Relaxed structures from a DFT study of these cases:
- a 2-atom Cu cluster on fluorinated α-Al2O3(0001), with 15.3 bridging F per nm²
- a single Cu adatom on fluorinated α-Al2O3(0001), with 15.3 bridging F per nm²
- a 3-atom Cu cluster on fluorinated α-Al2O3(0001), with 15.3 bridging F per nm²
- a 4-atom Cu cluster on fluorinated α-Al2O3(0001), with 15.3 bridging F per nm²
- a 5-atom Cu cluster on fluorinated α-Al2O3(0001), with 15.3 bridging F per nm²
- a 6-atom Cu cluster on fluorinated α-Al2O3(0001), with 15.3 bridging F per nm²

They can include metastable forms and reference structures, such as a clean host or a free molecule. Learned potentials proposed many of the starting structures, and made any amorphous part.

A slab (Al42Cu2F42O42), relaxed in r2SCAN+rVV10 with the first 28 atoms held:
128
Lattice="12.5758 0 0 -6.2879 10.891 0 0 0 24.8" pbc="T T F"
F 10.911 0.64 2
F 1.388 1.123 2
F 3.873 1.349 2
F 6.419 2.195 2
F 9.472 2.679 2
F -0.618 2.905 2
F 1.928 3.751 2
F 4.981 4.235 2
F 7.466 4.461 2
F -2.564 5.307 2
F 0.489 5.791 2
F 2.975 6.017 2
F 5.521 6.863 2
F -4.002 7.347 2
F -1.516 7.573 2
F 1.03 8.419 2
F 4.082 8.903 2
F 6.568 9.129 2
F -3.462 9.975 2
F -0.409 10.458 2
F 2.077 10.684 2
Al 5.39 1.037 2.824
Al 0.899 2.593 2.824
Al 8.984 4.149 2.824
Al 4.492 5.705 2.824
Al 0.001 7.261 2.824
Al -4.49 8.817 2.824
Al 3.594 10.373 2.824
Al 2.696 0.519 3.151
Al 10.78 2.075 3.15
Al 6.289 3.631 3.15
Al 1.797 5.186 3.15
Al -2.694 6.742 3.151
Al 5.391 8.298 3.15
Al 0.899 9.854 3.15
O 4.281 0.076 4.065
O 6.779 0.557 4.065
O 9.604 0.924 4.065
O -0.211 1.631 4.065
O 2.287 2.113 4.064
O 5.113 2.479 4.065
O 7.874 3.187 4.064
O 10.371 3.668 4.064
O 0.621 4.035 4.064
O 3.382 4.743 4.063
O 5.88 5.225 4.065
O 8.706 5.591 4.065
O -1.109 6.299 4.064
O 1.389 6.781 4.064
O 4.215 7.147 4.065
O 6.975 7.855 4.064
O -3.102 8.337 4.064
O -0.277 8.703 4.064
O 2.484 9.411 4.065
O 4.982 9.893 4.064
O -4.768 10.259 4.065
Al 0.001 0 4.88
Al 8.086 1.556 4.879
Al 3.593 3.112 4.88
Al -0.897 4.668 4.881
Al 7.187 6.224 4.884
Al 2.696 7.78 4.881
Al -1.796 9.335 4.881
Al 5.39 1.037 5.424
Al 0.899 2.593 5.424
Al 8.984 4.15 5.424
Al 4.493 5.706 5.424
Al 0.002 7.26 5.424
Al -4.491 8.816 5.424
Al 3.594 10.372 5.424
O 8.363 0.113 6.242
O 11.187 0.483 6.242
O 1.112 0.962 6.242
O 3.871 1.668 6.242
O 6.698 2.038 6.243
O 9.195 2.519 6.244
O -0.621 3.224 6.242
O 2.205 3.593 6.241
O 4.703 4.071 6.237
O 7.464 4.778 6.241
O -2.282 5.149 6.237
O 0.215 5.629 6.241
O 2.973 6.337 6.242
O 5.8 6.705 6.243
O 8.298 7.185 6.241
O -1.518 7.894 6.24
O 1.308 8.261 6.242
O 3.807 8.741 6.241
O 6.565 9.45 6.241
O -3.184 9.817 6.241
O -0.684 10.297 6.242
Al 2.696 0.518 7.163
Al 10.781 2.076 7.163
Al 6.284 3.631 7.154
Al 1.798 5.186 7.163
Al -2.691 6.742 7.158
Al 5.391 8.298 7.163
Al 0.899 9.853 7.163
Al 0 0.001 7.475
Al 8.085 1.554 7.472
Al 3.593 3.111 7.475
Al -0.896 4.669 7.476
Al 7.188 6.224 7.485
Al 2.697 7.779 7.476
Al -1.797 9.334 7.476
F 7.058 0.402 8.312
F 9.598 1.247 8.314
F -0.487 1.469 8.311
F 2.565 1.955 8.311
F 5.111 2.794 8.306
F 7.597 3.023 8.322
F -1.928 3.514 8.311
F 0.618 4.353 8.309
F 3.109 4.58 8.309
F 6.14 5.065 8.292
F 8.715 5.894 8.29
F -1.378 6.14 8.305
F 1.667 6.624 8.31
F 4.212 7.467 8.31
F 6.704 7.699 8.308
F -2.827 8.178 8.307
F -0.281 9.023 8.31
F 2.21 9.249 8.31
F 5.259 9.737 8.31
F -4.773 10.578 8.311
F -2.283 10.803 8.311
Cu 7.729 4.46 10.827
Cu 7.411 6.491 11.558

A slab (Al42Cu2F42O42), relaxed in r2SCAN+rVV10 with the first 28 atoms held:
128
Lattice="12.5758 0 0 -6.2879 10.891 0 0 0 24.8" pbc="T T F"
F 10.911 0.64 2
F 1.388 1.123 2
F 3.873 1.349 2
F 6.419 2.195 2
F 9.472 2.679 2
F -0.618 2.905 2
F 1.928 3.751 2
F 4.981 4.235 2
F 7.466 4.461 2
F -2.564 5.307 2
F 0.489 5.791 2
F 2.975 6.017 2
F 5.521 6.863 2
F -4.002 7.347 2
F -1.516 7.573 2
F 1.03 8.419 2
F 4.082 8.903 2
F 6.568 9.129 2
F -3.462 9.975 2
F -0.409 10.458 2
F 2.077 10.684 2
Al 5.39 1.037 2.824
Al 0.899 2.593 2.824
Al 8.984 4.149 2.824
Al 4.492 5.705 2.824
Al 0.001 7.261 2.824
Al -4.49 8.817 2.824
Al 3.594 10.373 2.824
Al 2.696 0.519 3.149
Al 10.78 2.075 3.15
Al 6.289 3.63 3.149
Al 1.797 5.186 3.149
Al -2.694 6.742 3.149
Al 5.39 8.298 3.149
Al 0.899 9.854 3.15
O 4.28 0.076 4.065
O 6.778 0.556 4.065
O 9.605 0.924 4.065
O -0.211 1.632 4.065
O 2.286 2.112 4.065
O 5.113 2.479 4.065
O 7.874 3.188 4.066
O 10.371 3.668 4.065
O 0.622 4.035 4.065
O 3.382 4.744 4.065
O 5.879 5.224 4.065
O 8.707 5.591 4.065
O -1.109 6.3 4.065
O 1.388 6.779 4.065
O 4.215 7.147 4.065
O 6.975 7.856 4.065
O -3.103 8.336 4.065
O -0.276 8.702 4.065
O 2.484 9.412 4.065
O 4.981 9.891 4.065
O -4.768 10.258 4.065
Al 0.001 0 4.878
Al 8.085 1.556 4.884
Al 3.594 3.112 4.88
Al -0.897 4.668 4.881
Al 7.188 6.223 4.879
Al 2.695 7.779 4.88
Al -1.796 9.335 4.88
Al 5.391 1.037 5.424
Al 0.9 2.593 5.423
Al 8.983 4.148 5.424
Al 4.492 5.705 5.424
Al 0 7.26 5.424
Al -4.491 8.816 5.424
Al 3.593 10.373 5.424
O 8.362 0.113 6.241
O 11.191 0.482 6.238
O 1.114 0.961 6.241
O 3.871 1.669 6.242
O 6.697 2.039 6.24
O 9.197 2.516 6.242
O -0.619 3.224 6.24
O 2.207 3.594 6.241
O 4.705 4.073 6.241
O 7.463 4.783 6.238
O -2.285 5.149 6.241
O 0.214 5.628 6.241
O 2.972 6.336 6.242
O 5.798 6.707 6.241
O 8.298 7.185 6.241
O -1.521 7.89 6.24
O 1.308 8.26 6.24
O 3.807 8.741 6.241
O 6.565 9.447 6.242
O -3.185 9.817 6.241
O -0.687 10.293 6.237
Al 2.697 0.518 7.164
Al 10.782 2.075 7.158
Al 6.29 3.632 7.16
Al 1.797 5.186 7.164
Al -2.694 6.741 7.164
Al 5.39 8.298 7.164
Al 0.897 9.852 7.16
Al 0.003 0 7.472
Al 8.083 1.555 7.485
Al 3.595 3.112 7.474
Al -0.898 4.666 7.476
Al 7.187 6.224 7.474
Al 2.694 7.78 7.475
Al -1.796 9.333 7.475
F 7.035 0.399 8.292
F 9.609 1.227 8.301
F -0.484 1.467 8.311
F 2.567 1.957 8.312
F 5.109 2.8 8.314
F 7.604 3.036 8.302
F -1.926 3.508 8.31
F 0.617 4.353 8.31
F 3.109 4.58 8.312
F 6.155 5.07 8.309
F 8.7 5.909 8.31
F -1.383 6.135 8.311
F 1.666 6.625 8.311
F 4.209 7.469 8.313
F 6.701 7.693 8.311
F -2.826 8.18 8.311
F -0.281 9.015 8.306
F 2.21 9.251 8.31
F 5.259 9.739 8.313
F -4.772 10.578 8.312
F -2.28 10.803 8.311
Cu 8.947 0.803 11.114
Cu 7.007 1.784 11.3

A slab (Al42Cu2F42O42), relaxed in r2SCAN+rVV10 with the first 28 atoms held:
128
Lattice="12.5758 0 0 -6.2879 10.891 0 0 0 24.8" pbc="T T F"
F 10.911 0.64 2
F 1.388 1.123 2
F 3.873 1.349 2
F 6.419 2.195 2
F 9.472 2.679 2
F -0.618 2.905 2
F 1.928 3.751 2
F 4.981 4.235 2
F 7.466 4.461 2
F -2.564 5.307 2
F 0.489 5.791 2
F 2.975 6.017 2
F 5.521 6.863 2
F -4.002 7.347 2
F -1.516 7.573 2
F 1.03 8.419 2
F 4.082 8.903 2
F 6.568 9.129 2
F -3.462 9.975 2
F -0.409 10.458 2
F 2.077 10.684 2
Al 5.39 1.037 2.824
Al 0.899 2.593 2.824
Al 8.984 4.149 2.824
Al 4.492 5.705 2.824
Al 0.001 7.261 2.824
Al -4.49 8.817 2.824
Al 3.594 10.373 2.824
Al 2.695 0.519 3.152
Al 10.782 2.075 3.151
Al 6.288 3.631 3.15
Al 1.797 5.186 3.151
Al -2.694 6.742 3.151
Al 5.391 8.298 3.151
Al 0.899 9.853 3.151
O 4.281 0.076 4.066
O 6.778 0.557 4.066
O 9.606 0.924 4.064
O -0.211 1.631 4.065
O 2.287 2.112 4.065
O 5.114 2.48 4.067
O 7.873 3.187 4.065
O 10.371 3.667 4.066
O 0.622 4.035 4.065
O 3.381 4.744 4.064
O 5.88 5.224 4.065
O 8.706 5.59 4.065
O -1.11 6.299 4.065
O 1.388 6.78 4.065
O 4.215 7.147 4.065
O 6.975 7.855 4.065
O -3.103 8.335 4.065
O -0.277 8.703 4.065
O 2.484 9.412 4.065
O 4.981 9.892 4.065
O -4.768 10.259 4.065
Al 0.001 0 4.883
Al 8.088 1.556 4.874
Al 3.592 3.112 4.88
Al -0.896 4.668 4.883
Al 7.187 6.225 4.88
Al 2.694 7.78 4.882
Al -1.796 9.335 4.882
Al 5.39 1.036 5.426
Al 0.899 2.592 5.426
Al 8.986 4.149 5.424
Al 4.489 5.71 5.422
Al 0 7.259 5.425
Al -4.491 8.817 5.426
Al 3.596 10.37 5.425
O 8.361 0.109 6.238
O 11.189 0.482 6.241
O 1.113 0.96 6.241
O 3.871 1.669 6.242
O 6.7 2.041 6.249
O 9.195 2.515 6.244
O -0.621 3.224 6.241
O 2.206 3.592 6.241
O 4.701 4.075 6.235
O 7.464 4.776 6.241
O -2.285 5.149 6.241
O 0.214 5.627 6.24
O 2.971 6.336 6.24
O 5.799 6.704 6.241
O 8.298 7.183 6.24
O -1.519 7.893 6.24
O 1.307 8.26 6.241
O 3.807 8.739 6.241
O 6.565 9.447 6.241
O -3.183 9.818 6.24
O -0.684 10.297 6.242
Al 6.275 3.638 7.137
Al 2.695 0.517 7.164
Al 10.784 2.074 7.165
Al 1.797 5.186 7.164
Al -2.692 6.742 7.163
Al 5.39 8.298 7.165
Al 0.896 9.848 7.165
Al 8.093 1.537 7.465
Al 3.592 3.11 7.479
Al -0.898 4.668 7.481
Al 7.188 6.227 7.478
Al 2.696 7.778 7.478
Al -1.798 9.334 7.479
Al -6.287 10.89 7.479
F 7.056 0.401 8.308
F 9.602 1.239 8.309
F -0.483 1.469 8.309
F 2.565 1.956 8.311
F 5.119 2.8 8.3
F 7.614 3.023 8.326
F -1.932 3.511 8.307
F 0.619 4.351 8.308
F 3.111 4.58 8.308
F 6.162 5.059 8.304
F 8.704 5.903 8.303
F -1.382 6.139 8.307
F 1.665 6.623 8.309
F 4.211 7.463 8.309
F 6.701 7.694 8.309
F -2.829 8.179 8.307
F -0.282 9.019 8.31
F 2.209 9.248 8.308
F 5.257 9.736 8.309
F -4.772 10.575 8.309
F -2.281 10.804 8.309
Cu 8.08 3.656 10.354
Cu 8.491 4.232 12.416

A slab (Al42Cu2F42O42), relaxed in r2SCAN+rVV10 with the first 28 atoms held:
128
Lattice="12.5758 0 0 -6.2879 10.891 0 0 0 24.8" pbc="T T F"
F 10.911 0.64 2
F 1.388 1.123 2
F 3.873 1.349 2
F 6.419 2.195 2
F 9.472 2.679 2
F -0.618 2.905 2
F 1.928 3.751 2
F 4.981 4.235 2
F 7.466 4.461 2
F -2.564 5.307 2
F 0.489 5.791 2
F 2.975 6.017 2
F 5.521 6.863 2
F -4.002 7.347 2
F -1.516 7.573 2
F 1.03 8.419 2
F 4.082 8.903 2
F 6.568 9.129 2
F -3.462 9.975 2
F -0.409 10.458 2
F 2.077 10.684 2
Al 5.39 1.037 2.824
Al 0.899 2.593 2.824
Al 8.984 4.149 2.824
Al 4.492 5.705 2.824
Al 0.001 7.261 2.824
Al -4.49 8.817 2.824
Al 3.594 10.373 2.824
Al 2.696 0.519 3.151
Al 10.78 2.075 3.151
Al 6.289 3.631 3.151
Al 1.797 5.186 3.151
Al -2.694 6.742 3.151
Al 5.391 8.298 3.151
Al 0.899 9.854 3.151
O 4.28 0.075 4.064
O 6.778 0.556 4.065
O 9.604 0.924 4.064
O -0.211 1.632 4.064
O 2.287 2.113 4.064
O 5.112 2.479 4.064
O 7.874 3.187 4.065
O 10.372 3.668 4.064
O 0.621 4.036 4.064
O 3.381 4.744 4.064
O 5.88 5.225 4.065
O 8.706 5.591 4.065
O -1.109 6.299 4.064
O 1.389 6.78 4.065
O 4.214 7.147 4.064
O 6.976 7.855 4.065
O -3.102 8.336 4.065
O -0.277 8.703 4.065
O 2.484 9.411 4.065
O 4.981 9.892 4.065
O -4.768 10.259 4.064
Al 0.002 0 4.881
Al 8.085 1.556 4.881
Al 3.594 3.112 4.881
Al -0.898 4.668 4.88
Al 7.187 6.223 4.886
Al 2.696 7.78 4.88
Al -1.796 9.335 4.881
Al 5.39 1.037 5.424
Al 0.899 2.593 5.424
Al 8.983 4.15 5.424
Al 4.493 5.704 5.424
Al 0.002 7.261 5.424
Al -4.491 8.816 5.425
Al 3.594 10.374 5.424
O 8.363 0.113 6.243
O 11.188 0.483 6.242
O 1.112 0.962 6.242
O 3.869 1.667 6.241
O 6.697 2.037 6.24
O 9.196 2.518 6.242
O -0.62 3.225 6.243
O 2.205 3.593 6.243
O 4.703 4.07 6.238
O 7.465 4.781 6.242
O -2.283 5.15 6.24
O 0.215 5.63 6.242
O 2.974 6.337 6.243
O 5.798 6.706 6.241
O 8.298 7.184 6.244
O -1.518 7.892 6.241
O 1.308 8.261 6.242
O 3.806 8.741 6.242
O 6.565 9.451 6.238
O -3.184 9.816 6.242
O -0.685 10.296 6.242
Al 2.695 0.518 7.163
Al 10.78 2.075 7.162
Al 6.287 3.629 7.159
Al 1.799 5.186 7.162
Al -2.693 6.742 7.159
Al 5.392 8.301 7.156
Al 0.899 9.855 7.163
Al 0 0.001 7.475
Al 8.084 1.558 7.476
Al 3.594 3.11 7.475
Al -0.896 4.668 7.474
Al 7.185 6.224 7.487
Al 2.696 7.78 7.474
Al -1.796 9.335 7.477
F 7.057 0.401 8.311
F 9.6 1.246 8.311
F -0.487 1.47 8.31
F 2.564 1.956 8.31
F 5.109 2.793 8.306
F 7.598 3.027 8.309
F -1.925 3.514 8.312
F 0.618 4.356 8.311
F 3.109 4.58 8.311
F 6.137 5.066 8.292
F 8.71 5.899 8.304
F -1.382 6.136 8.311
F 1.671 6.624 8.313
F 4.211 7.469 8.316
F 6.705 7.709 8.296
F -2.823 8.176 8.31
F -0.281 9.022 8.311
F 2.21 9.247 8.311
F 5.256 9.738 8.307
F -4.774 10.578 8.309
F -2.283 10.803 8.31
Cu 5.829 6.549 11.12
Cu 7.88 5.822 11.27

A slab (Al42Cu2F42O42), relaxed in r2SCAN+rVV10 with the first 28 atoms held:
128
Lattice="12.5758 0 0 -6.2879 10.891 0 0 0 24.8" pbc="T T F"
F 10.911 0.64 2
F 1.388 1.123 2
F 3.873 1.349 2
F 6.419 2.195 2
F 9.472 2.679 2
F -0.618 2.905 2
F 1.928 3.751 2
F 4.981 4.235 2
F 7.466 4.461 2
F -2.564 5.307 2
F 0.489 5.791 2
F 2.975 6.017 2
F 5.521 6.863 2
F -4.002 7.347 2
F -1.516 7.573 2
F 1.03 8.419 2
F 4.082 8.903 2
F 6.568 9.129 2
F -3.462 9.975 2
F -0.409 10.458 2
F 2.077 10.684 2
Al 5.39 1.037 2.824
Al 0.899 2.593 2.824
Al 8.984 4.149 2.824
Al 4.492 5.705 2.824
Al 0.001 7.261 2.824
Al -4.49 8.817 2.824
Al 3.594 10.373 2.824
Al 2.696 0.519 3.152
Al 10.78 2.075 3.153
Al 6.289 3.63 3.153
Al 1.797 5.185 3.152
Al -2.694 6.742 3.152
Al 5.391 8.298 3.151
Al 0.899 9.854 3.152
O 4.28 0.076 4.065
O 6.779 0.556 4.065
O 9.605 0.923 4.066
O -0.212 1.632 4.065
O 2.286 2.112 4.065
O 5.113 2.48 4.065
O 7.873 3.188 4.065
O 10.371 3.668 4.065
O 0.621 4.036 4.065
O 3.381 4.745 4.066
O 5.879 5.225 4.066
O 8.707 5.592 4.065
O -1.11 6.3 4.066
O 1.388 6.779 4.065
O 4.215 7.148 4.066
O 6.975 7.855 4.066
O -3.103 8.336 4.066
O -0.276 8.703 4.065
O 2.484 9.411 4.067
O 4.981 9.89 4.068
O -4.767 10.259 4.064
Al 0.002 0.002 4.88
Al 8.085 1.556 4.882
Al 3.593 3.111 4.883
Al -0.898 4.667 4.882
Al 7.188 6.223 4.88
Al 2.694 7.777 4.875
Al -1.795 9.337 4.882
Al 5.39 1.039 5.426
Al 0.899 2.594 5.426
Al 8.984 4.149 5.426
Al 4.491 5.703 5.424
Al -0.003 7.26 5.425
Al -4.486 8.817 5.423
Al 3.593 10.373 5.427
O 8.362 0.112 6.241
O 11.189 0.481 6.242
O 1.112 0.961 6.241
O 3.869 1.669 6.241
O 6.698 2.038 6.239
O 9.197 2.516 6.24
O -0.622 3.225 6.241
O 2.206 3.594 6.241
O 4.705 4.072 6.24
O 7.462 4.782 6.239
O -2.286 5.151 6.241
O 0.214 5.629 6.24
O 2.972 6.339 6.244
O 5.795 6.708 6.242
O 8.297 7.186 6.242
O -1.521 7.893 6.24
O 1.305 8.265 6.238
O 6.569 9.45 6.236
O -3.183 9.819 6.24
O -0.685 10.297 6.24
O 3.809 8.736 6.25
Al 5.403 8.306 7.14
Al 2.695 0.52 7.164
Al 10.779 2.075 7.164
Al 6.288 3.628 7.163
Al 1.794 5.183 7.163
Al -2.694 6.743 7.165
Al 0.895 9.86 7.164
Al 0.001 0.003 7.479
Al 8.086 1.558 7.479
Al 3.594 3.111 7.481
Al -0.899 4.668 7.479
Al 7.19 6.221 7.478
Al 2.676 7.783 7.465
Al -1.797 9.336 7.478
F 7.055 0.403 8.309
F 9.601 1.24 8.308
F -0.486 1.469 8.311
F 2.561 1.957 8.308
F 5.111 2.794 8.307
F 7.601 3.029 8.306
F -1.929 3.513 8.308
F 0.617 4.352 8.308
F 3.109 4.586 8.305
F 6.152 5.069 8.303
F 8.703 5.909 8.309
F -1.382 6.139 8.308
F 1.662 6.626 8.308
F 4.201 7.456 8.329
F 6.691 7.693 8.306
F -2.827 8.181 8.308
F -0.28 9.022 8.307
F 2.21 9.248 8.308
F 5.256 9.728 8.301
F -4.773 10.574 8.307
F -2.282 10.806 8.308
Cu 4.483 6.599 10.313
Cu 4.7 5.768 12.315

A slab (Al42Cu2F42O42), relaxed in r2SCAN+rVV10 with the first 28 atoms held:
128
Lattice="12.5758 0 0 -6.2879 10.891 0 0 0 24.8" pbc="T T F"
F 10.911 0.64 2
F 1.388 1.123 2
F 3.873 1.349 2
F 6.419 2.195 2
F 9.472 2.679 2
F -0.618 2.905 2
F 1.928 3.751 2
F 4.981 4.235 2
F 7.466 4.461 2
F -2.564 5.307 2
F 0.489 5.791 2
F 2.975 6.017 2
F 5.521 6.863 2
F -4.002 7.347 2
F -1.516 7.573 2
F 1.03 8.419 2
F 4.082 8.903 2
F 6.568 9.129 2
F -3.462 9.975 2
F -0.409 10.458 2
F 2.077 10.684 2
Al 5.39 1.037 2.824
Al 0.899 2.593 2.824
Al 8.984 4.149 2.824
Al 4.492 5.705 2.824
Al 0.001 7.261 2.824
Al -4.49 8.817 2.824
Al 3.594 10.373 2.824
Al 2.695 0.518 3.152
Al 10.78 2.075 3.152
Al 6.289 3.63 3.151
Al 1.797 5.187 3.152
Al -2.694 6.743 3.152
Al 5.39 8.299 3.152
Al 0.899 9.854 3.153
O 4.279 0.077 4.066
O 6.777 0.557 4.066
O 9.605 0.924 4.065
O -0.211 1.632 4.066
O 2.286 2.111 4.065
O 5.113 2.48 4.066
O 7.873 3.188 4.066
O 10.372 3.668 4.066
O 0.622 4.035 4.065
O 3.383 4.743 4.067
O 5.879 5.222 4.068
O 8.707 5.592 4.065
O -1.109 6.3 4.065
O 1.389 6.779 4.065
O 4.215 7.147 4.066
O 6.974 7.856 4.065
O -3.103 8.336 4.065
O -0.277 8.703 4.066
O 2.483 9.412 4.066
O 4.981 9.892 4.065
O -4.768 10.259 4.065
Al 0 0 4.883
Al 8.086 1.555 4.881
Al 3.592 3.11 4.875
Al -0.897 4.669 4.882
Al 7.188 6.225 4.881
Al 2.695 7.78 4.882
Al -1.796 9.335 4.884
Al 5.389 1.035 5.425
Al 0.896 2.593 5.425
Al 8.988 4.149 5.423
Al 4.492 5.706 5.427
Al 0 7.262 5.426
Al -4.491 8.817 5.426
Al 3.594 10.372 5.426
O 8.361 0.114 6.24
O 11.188 0.483 6.241
O 1.112 0.962 6.241
O 3.87 1.672 6.244
O 6.693 2.04 6.242
O 9.195 2.518 6.243
O -0.622 3.225 6.241
O 2.203 3.597 6.238
O 7.467 4.783 6.237
O -2.285 5.151 6.241
O 0.213 5.63 6.241
O 2.972 6.336 6.242
O 5.799 6.704 6.242
O 8.298 7.185 6.241
O -1.52 7.893 6.241
O 1.308 8.261 6.24
O 3.807 8.74 6.241
O 6.564 9.448 6.242
O -3.184 9.818 6.241
O -0.685 10.296 6.24
O 4.707 4.069 6.251
Al 6.301 3.638 7.142
Al 2.692 0.516 7.163
Al 10.781 2.075 7.166
Al 1.794 5.192 7.164
Al -2.694 6.743 7.164
Al 5.39 8.299 7.165
Al 0.898 9.852 7.163
Al 0 0 7.479
Al 8.089 1.554 7.478
Al 3.575 3.115 7.466
Al -0.899 4.668 7.479
Al 7.187 6.226 7.479
Al 2.696 7.782 7.479
Al -1.795 9.335 7.482
F 7.05 0.403 8.304
F 9.601 1.242 8.31
F -0.484 1.471 8.309
F 2.561 1.959 8.308
F 5.1 2.789 8.329
F 7.589 3.024 8.307
F -1.928 3.514 8.309
F 0.618 4.354 8.308
F 3.108 4.58 8.309
F 6.156 5.06 8.302
F 8.7 5.907 8.308
F -1.384 6.138 8.309
F 1.666 6.627 8.31
F 4.21 7.465 8.309
F 6.7 7.692 8.312
F -2.828 8.18 8.309
F -0.279 9.017 8.306
F 2.211 9.252 8.307
F 5.258 9.736 8.31
F -4.772 10.576 8.309
F -2.28 10.81 8.305
Cu 5.329 1.915 10.33
Cu 5.468 1.072 12.335

A slab (Al42Cu2F42O42), relaxed in PBEsol with the first 28 atoms held:
128
Lattice="12.5758 0 0 -6.2879 10.891 0 0 0 24.8" pbc="T T F"
F 10.911 0.64 2
F 1.388 1.123 2
F 3.873 1.349 2
F 6.419 2.195 2
F 9.472 2.679 2
F -0.618 2.905 2
F 1.928 3.751 2
F 4.981 4.235 2
F 7.466 4.461 2
F -2.564 5.307 2
F 0.489 5.791 2
F 2.975 6.017 2
F 5.521 6.863 2
F -4.002 7.347 2
F -1.516 7.573 2
F 1.03 8.419 2
F 4.082 8.903 2
F 6.568 9.129 2
F -3.462 9.975 2
F -0.409 10.458 2
F 2.077 10.684 2
Al 5.39 1.037 2.824
Al 0.899 2.593 2.824
Al 8.984 4.149 2.824
Al 4.492 5.705 2.824
Al 0.001 7.261 2.824
Al -4.49 8.817 2.824
Al 3.594 10.373 2.824
Al 2.696 0.519 3.168
Al 10.78 2.075 3.168
Al 6.289 3.631 3.168
Al 1.797 5.186 3.167
Al -2.695 6.742 3.168
Al 5.391 8.298 3.167
Al 0.899 9.854 3.167
O 4.28 0.076 4.079
O 6.777 0.556 4.079
O 9.604 0.923 4.079
O -0.211 1.632 4.079
O 2.286 2.113 4.079
O 5.113 2.478 4.078
O 7.873 3.189 4.079
O 10.371 3.668 4.078
O 0.622 4.035 4.079
O 3.382 4.745 4.078
O 5.879 5.224 4.08
O 8.707 5.591 4.08
O -1.109 6.3 4.079
O 1.388 6.78 4.079
O 4.215 7.147 4.079
O 6.976 7.856 4.08
O -3.103 8.335 4.079
O -0.276 8.702 4.079
O 2.484 9.412 4.079
O 4.98 9.892 4.079
O -4.767 10.258 4.079
Al 0.002 0 4.904
Al 8.085 1.556 4.904
Al 3.594 3.112 4.904
Al -0.898 4.668 4.903
Al 7.187 6.223 4.91
Al 2.696 7.779 4.902
Al -1.796 9.335 4.904
Al 5.39 1.037 5.438
Al 0.899 2.593 5.438
Al 8.983 4.15 5.439
Al 4.493 5.704 5.438
Al 0.001 7.261 5.438
Al -4.491 8.815 5.439
Al 3.594 10.373 5.438
O 8.362 0.113 6.266
O 11.188 0.484 6.265
O 1.112 0.961 6.265
O 3.869 1.667 6.264
O 6.698 2.038 6.264
O 9.196 2.517 6.266
O -0.621 3.225 6.266
O 2.206 3.594 6.266
O 4.704 4.07 6.262
O 7.464 4.782 6.268
O -2.283 5.151 6.264
O 0.215 5.628 6.265
O 2.973 6.337 6.267
O 5.799 6.706 6.267
O 8.298 7.183 6.268
O -1.519 7.892 6.265
O 1.308 8.262 6.265
O 3.807 8.739 6.265
O 6.564 9.451 6.262
O -3.183 9.817 6.265
O -0.685 10.296 6.266
Al 2.695 0.518 7.191
Al 10.779 2.075 7.189
Al 6.287 3.63 7.189
Al 1.798 5.186 7.189
Al -2.693 6.742 7.188
Al 5.392 8.3 7.186
Al 0.899 9.855 7.19
Al 0 0.002 7.506
Al 8.084 1.557 7.507
Al 3.594 3.11 7.506
Al -0.896 4.668 7.504
Al 7.185 6.224 7.522
Al 2.695 7.78 7.504
Al -1.796 9.335 7.507
F 2.561 1.956 8.35
F 5.11 2.791 8.347
F 7.599 3.028 8.35
F 6.143 5.062 8.344
F 6.7 7.707 8.345
F 5.254 9.738 8.348
F -4.772 10.576 8.349
F 7.054 0.4 8.351
F 9.601 1.244 8.352
F -0.485 1.473 8.35
F -1.927 3.514 8.351
F 0.62 4.353 8.351
F 3.109 4.582 8.35
F 8.711 5.9 8.351
F -1.38 6.138 8.351
F 1.667 6.623 8.352
F 4.212 7.465 8.355
F -2.825 8.177 8.351
F -0.279 9.021 8.351
F 2.21 9.25 8.351
F -2.282 10.806 8.35
Cu 5.894 6.62 11.481
Cu 7.945 5.897 11.644
